Relaxed surfaces of Li2ZrWO6 (R3)

Miller indices refer to the conventional cell with roughly a = 5.2 Å, c = 14.1 Å. A slab's termination, or an adsorbate's site, needn't be the most stable one. Unless it was free, the lattice is the bulk crystal's, which may come from another functional.

A (01-12) slab (6 Li, 18 O, 3 W and 3 Zr atoms), relaxed in r2SCAN with the first 10 atoms held:
30
Lattice="5.1678 0 0 0 5.5122 0 0 0 25.34" pbc="T T F"
O 3.649 2.172 11.263
O 4.23 4.794 11.311
Zr 2.584 0.609 11.932
W 0 3.31 11.897
O 0.831 1.528 12.265
O 1.591 4.181 12.262
O 4.515 3.302 13.628
O 3.272 0.53 13.815
Li 0 1.098 14.021
Li 2.584 3.941 14.077
O 1.591 1.579 7.401
O 1.302 4.484 7.375
Zr 0.136 2.945 8.114
W 2.485 0.174 8.173
O 4.045 1.254 8.282
O 3.691 4.187 8.259
O 1.865 0.174 9.849
O 0.716 2.933 9.962
Li 2.61 3.511 10.338
Li 5.105 0.868 10.355
O 1.064 5.274 15.016
O 1.638 2.379 15.074
W 2.554 0.911 15.734
Zr 0.002 3.732 15.808
O 4.169 1.774 16.064
O 3.376 4.64 16.071
O 1.91 0.842 17.408
O 0.626 3.553 17.59
Li 0.283 1.725 17.694
Li 2.242 4.434 17.657

A (01-12) slab (6 Li, 18 O, 3 W and 3 Zr atoms), relaxed in r2SCAN with the first 14 atoms held:
30
Lattice="5.1678 0 0 0 5.5122 0 0 0 26.5509" pbc="T T F"
O 1.931 0.212 11.076
O 0.688 2.952 11.263
Li 0 0.851 11.525
Li 2.584 3.52 11.469
O 3.649 2.172 12.474
O 4.23 4.794 12.522
Zr 2.584 0.609 13.143
W 0 3.31 13.108
O 0.831 1.528 13.476
O 1.591 4.181 13.473
O 4.515 3.302 14.839
O 3.272 0.53 15.026
Li 0 1.098 15.232
Li 2.584 3.941 15.288
O 3.348 5.482 7.543
Li 5.143 0.323 7.943
O 1.363 1.541 8.663
O 1.02 4.481 8.662
W 2.545 0.13 9.105
Zr 5.137 2.961 9.426
O 4.04 1.207 9.701
O 3.446 3.988 9.761
O 1.79 2.479 16.363
O 1.216 5.234 16.378
Zr 0.036 3.619 16.64
W 2.696 0.901 16.957
O 4.303 1.897 17.323
O 3.845 4.865 17.457
Li 0.077 0.599 18.273
O 1.909 0.926 18.54

A (11-26) slab (12 Li, 36 O, 6 W and 6 Zr atoms), relaxed in r2SCAN with the first 20 atoms held:
60
Lattice="7.5558 0 0 -3.5345 8.2234 0 0 0 24.4116" pbc="T T F"
O 5.218 2.389 10.971
Li 4.335 6.735 10.95
Li 0.621 6.762 11.027
O 4.08 4.764 11.067
O 2.624 7.713 11.223
O 1.475 0.455 11.509
O 0.117 3.512 11.546
W -1.606 4.181 11.48
Zr 2.212 4.198 11.528
O -1.166 5.959 11.736
Li 4.335 1.863 12.676
O 1.683 5.741 12.696
Li 0.621 1.891 12.752
O 0.546 8.117 12.792
O 2.624 2.842 12.948
O 5.497 3.807 13.234
W 2.415 7.533 13.205
O 4.139 6.864 13.271
Zr -1.323 7.55 13.254
O 6.39 1.088 13.461
Li 3.883 0.118 7.518
O 1.512 3.999 7.473
O 0.011 6.192 7.5
O 3.698 5.326 7.675
Li 0.063 0.108 7.813
O 2.083 0.833 7.836
Li 3.132 2.806 7.843
O 2.289 7.493 7.965
O 4.755 1.841 8.053
W 1.79 5.672 8.069
Zr -1.907 5.644 8.219
Li 0.349 3.203 9.023
O 0.002 1.314 9.301
O -2.387 7.134 9.282
O -1.26 4.36 9.496
Zr 5.528 0.999 9.573
W 1.916 0.861 9.666
O 1.532 5.432 9.822
O 3.589 0.062 9.901
O 2.259 2.641 9.945
Li 0.28 4.804 13.696
Li 4.041 4.885 13.687
O 1.728 0.777 14.545
O 0.529 3.149 14.55
O -0.811 6.113 14.709
W 2.308 2.517 15.039
O 1.969 7.154 15.049
O 4.128 2.005 15.107
Zr 6.205 2.491 15.246
O 2.916 4.423 15.188
Li 4.47 0.456 16.312
O 6.496 1.084 16.446
Zr 2.649 5.896 16.379
O -1.5 4.156 16.511
W -1.022 5.969 16.499
Li 0.87 0.517 16.745
O 1.919 2.334 16.725
O 4.581 6.282 16.824
O -0.856 7.69 17.009
O 0.732 5.614 17.108

A (01-15) slab (20 Li, 60 O, 10 W and 10 Zr atoms), relaxed in r2SCAN with the first 40 atoms held:
100
Lattice="9.154 0 0 -2.9174 9.9152 0 0 0 26.8104" pbc="T T F"
O 2.635 2.752 11.205
O 1.177 7.71 11.205
O 7.423 0.526 11.367
O 5.965 5.483 11.367
Li 3.578 1.053 11.635
Li 2.12 6.011 11.635
Zr 0.367 0.108 11.9
Zr -1.092 5.066 11.9
O 0.839 4.524 11.965
O -0.62 9.481 11.965
O 5.466 2.289 12.224
O 4.008 7.247 12.224
O 0.532 1.983 12.594
O -0.927 6.941 12.594
Li 5.29 4.25 12.903
Li 3.832 9.208 12.903
W 1.993 3.28 13.026
W 0.535 8.238 13.026
O 3.255 4.629 13.132
O 1.796 9.587 13.132
O 7.413 4.158 13.567
O 5.954 9.115 13.567
O 3.047 1.932 13.729
O 1.589 6.889 13.729
Li 8.356 2.459 13.997
Li 6.898 7.416 13.997
O 7.075 0.972 14.328
Zr 5.145 1.514 14.262
O 5.617 5.93 14.328
Zr 3.686 6.471 14.262
O 1.09 3.695 14.586
O -0.368 8.652 14.586
O 5.31 3.389 14.956
O 3.851 8.347 14.956
Li 2.373 0.698 15.265
Li 0.914 5.656 15.265
W 6.771 4.686 15.388
W 5.313 9.643 15.388
O 0.338 1.077 15.494
O -1.121 6.035 15.494
O 0.873 0.293 7.071
O -0.93 5.205 7.242
O 3.921 4.632 7.692
Li 5.811 4.956 7.772
Li 3.626 6.447 8.142
O 1.416 6.824 8.146
O 3.035 1.821 8.209
Li 5.035 1.634 8.393
W 1.801 0.539 8.484
W 0.229 5.502 8.492
O 6.891 1.312 8.917
O 1.122 3.998 8.926
O 5.569 6.42 8.894
O -0.273 8.907 8.89
Zr 3.343 3.808 9.288
O 3.712 8.142 9.447
Li 4.888 9.643 9.487
Zr 1.823 8.572 9.595
O 5.203 3.094 9.664
O 0.665 0.941 9.842
O -0.71 5.994 9.941
O 4.804 0.503 10.165
O 3.396 5.623 10.245
W 4.97 6.768 10.542
Li -1.085 7.83 10.532
W 6.469 1.959 10.556
Li 0.615 2.869 10.587
O 7.755 3.242 10.783
O 6.147 8.267 10.764
Li 2.022 8.548 15.424
Li 3.438 3.711 15.586
O 4.636 0.485 16.012
O 2.989 5.519 16.022
O 7.767 3.285 16.097
O 6.408 8.315 16.057
O 1.263 7.371 16.632
O 2.659 2.355 16.807
Zr 0.594 2.856 16.782
Zr -0.733 7.829 16.765
O 5.956 5.115 16.97
O 4.375 9.879 17.018
O 0.745 4.869 17.381
Li 5.874 7.025 17.381
O -0.444 9.823 17.475
W 3.916 1.075 17.558
Li 7.14 1.996 17.61
W 2.183 5.959 17.783
O 4.965 2.575 18.04
O 4.12 6.766 18.009
O -0.192 2.028 18.263
O -1.58 7.128 18.269
Zr 4.884 4.618 18.634
Zr 3.511 8.672 18.627
O 4.782 0.098 18.804
O 2.855 4.604 18.847
O 1.905 7.178 19.083
Li 8.918 0.529 19.32
Li -1.792 6.135 19.774
O 4.752 9.198 19.834
O 5.99 4.972 20.032

A (02-21) slab (20 Li, 60 O, 10 W and 10 Zr atoms), relaxed in r2SCAN with the first 34 atoms held:
100
Lattice="5.1678 0 0 0 18.7783 0 0 0 26.171" pbc="T T F"
O 1.931 8.128 11.423
O 4.515 17.518 11.423
Li 0 8.893 11.578
Li 2.584 18.283 11.578
O 1.065 1.096 11.919
O 3.649 10.485 11.919
W 2.584 2.392 12.043
O 4.175 3.337 12.028
W 0 11.781 12.043
O 1.591 12.726 12.028
O 0.688 5.664 12.706
Li 2.584 6.267 12.667
O 3.272 15.053 12.706
Li 0 15.656 12.667
O 3.415 0.906 13.095
O 4.23 7.855 13.121
O 0.831 10.296 13.095
O 1.646 17.244 13.121
Zr 2.584 9.321 13.158
Zr 0 18.71 13.158
O 1.931 3.078 13.632
O 4.515 12.468 13.632
Li 0 3.843 13.788
Li 2.584 13.232 13.788
O 3.649 5.435 14.128
O 1.065 14.824 14.128
O 1.591 7.676 14.238
O 4.175 17.065 14.238
W 0 6.731 14.252
W 2.584 16.12 14.252
O 0.688 0.613 14.915
Li 2.584 1.216 14.876
O 3.272 10.003 14.915
Li 0 10.606 14.876
O 2.885 13.105 6.537
O 0.782 11.238 7.328
W 2.207 12.211 7.837
O 1.97 2.076 7.969
Li 0.345 2.882 8.023
Li 2.699 16.047 8.202
O 3.498 6.748 8.305
Li 0.182 6.81 8.257
O 0.847 16.008 8.388
O 3.394 11.046 8.512
O 1.327 8.408 8.645
O 3.928 17.773 8.562
Zr 0.026 9.857 8.831
Zr 2.611 0.554 8.926
Li 2.728 3.533 9.087
O 4.529 3.855 9.148
O 1.739 13.349 9.154
O 1.158 6.028 9.634
Li 0.016 14.103 9.557
O 3.695 15.4 9.673
W 5.109 16.812 9.72
W 2.61 7.212 9.777
O 3.904 8.74 9.844
O 1.286 18.151 9.782
Li 2.627 10.114 10.368
O 0.749 10.71 10.408
O 3.286 1.345 10.52
Zr 5.135 4.726 10.74
O 1.75 3.546 10.893
O 3.527 6.07 10.918
O 4.275 12.915 10.885
O 0.88 15.421 10.886
Zr 2.56 14.32 10.993
Zr 2.557 4.198 15.209
O 1.653 12.19 15.34
O 4.197 2.862 15.418
O 0.843 5.269 15.395
O 3.396 14.766 15.394
Zr 0.027 13.732 15.483
O 1.772 16.887 15.796
Li 5.155 17.66 15.752
O 4.398 7.423 15.89
Li 2.565 8.403 15.892
O 3.725 0.283 16.335
O 1.092 9.719 16.363
W 2.59 11.159 16.548
W 5.133 1.603 16.64
O 1.466 2.794 16.596
O 4.166 12.105 16.56
Li 5.112 4.269 16.684
O 0.716 14.276 17.141
O 3.34 4.897 17.153
Li 2.461 14.969 17.271
Zr 5.085 8.554 17.373
Zr 2.457 17.903 17.383
O 3.505 9.631 17.522
O 0.822 0.309 17.705
O 1.687 7.278 17.714
O 4.307 2.385 18.003
O 1.833 11.696 18.041
Li 0.294 12.754 18.095
Li 2.632 3.166 18.163
O 3.107 16.477 18.302
W 2.897 6.158 18.394
O 4.317 7.108 18.906
O 2.227 5.208 19.67
